PoTeCl2 (C2/m)

This crystal was modelled from PoCl (C2/m; itself a constructed crystal) by replacing 50% of the Po by Te in an ordered pattern.

We optimised the atoms and lattice with plane-wave r2SCAN+D3(BJ), keeping the symmetry. For comparison we relaxed it with the hybrid HSE06+D3(BJ) and rVV10.

Computing times, on virtual CPUs of a shared AMD EPYC server
Method | k-points | One run
r2SCAN+D3(BJ) | 6×6×6 | 2.4 min on 1 CPU
rVV10 | 6×6×6 | 91 s on 2 CPUs
r2SCAN+D3(BJ)-ATM | 6×6×6 | 95 s on 1 CPU
DD-PBE0+SOC | 4×4×4 | 2.7 min on 16 CPUs
HSE06+D3(BJ) | 4×4×4 | 1.8 min on 4 CPUs
One run is the wall time to compute the 8-atom cell from scratch, at fixed geometry with those k-points, plus any analysis of its bands, orbitals and charges, which differs between methods. One run of DD-PBE0+SOC leaves out the run for its permittivity. Semilocal runs correct the energies, forces and stresses of HSE06+D3(BJ) for a coarse k-mesh, and a single run's time leaves them out.

Spin-orbit coupling is left out of the properties listed below, though the crystal holds Te. Spin-orbit coupling splits the 6p bands of Po by 2 eV or more, so the gaps, masses and densities of states of a method without it are rough. HSE06+D3(BJ): In tests on layered crystals, this functional made a layer's own lattice about 1% too small, and put the layers about 3% too close. The HSE06+D3(BJ) k-mesh is coarse, which can put its gap about 0.05 eV off.

The crystal is monoclinic (C2/m). Its primitive cell in extended XYZ format, in Å:
8
Lattice="-4.1576 0 0 2.0788 6.7019 0.1739 2.0788 0.9241 -8.4502" pbc="T T T"
Cl -2.079 4.864 -0.387
Cl 2.079 2.762 -7.889
Cl 0 4.584 -5.606
Cl 0 3.042 -2.671
Po -2.079 2.113 -5.477
Po 2.079 5.514 -2.799
Te -2.079 0.826 -2.472
Te 2.079 6.8 -5.804

Property | Method and value
Band gap (eV) | r2SCAN+D3(BJ) gives 0.73, HSE06+D3(BJ) gives 1.12, rVV10 gives 0.40
Formation energy (eV/atom) | r2SCAN+D3(BJ) gives −0.524, HSE06+D3(BJ) gives −0.460, rVV10 gives −0.522
Volume per atom (Å³) | r2SCAN+D3(BJ) gives 29.52, HSE06+D3(BJ) gives 27.96, rVV10 gives 30.42
Harmonic-mean electron mass (m_e) | r2SCAN+D3(BJ) gives 0.211, HSE06+D3(BJ) gives 0.210

In r2SCAN+D3(BJ) the valence edge is mainly Te p and Cl p; the conduction edge is mainly Te p and Po p.

At 0 K, r2SCAN+D3(BJ) finds no imaginary vibration at the zone centre, though rVV10 finds almost no stiffness against one strain. Its r2SCAN+D3(BJ) energy of mixing from PoCl and TeCl in the C2/m structure is −5 meV/atom.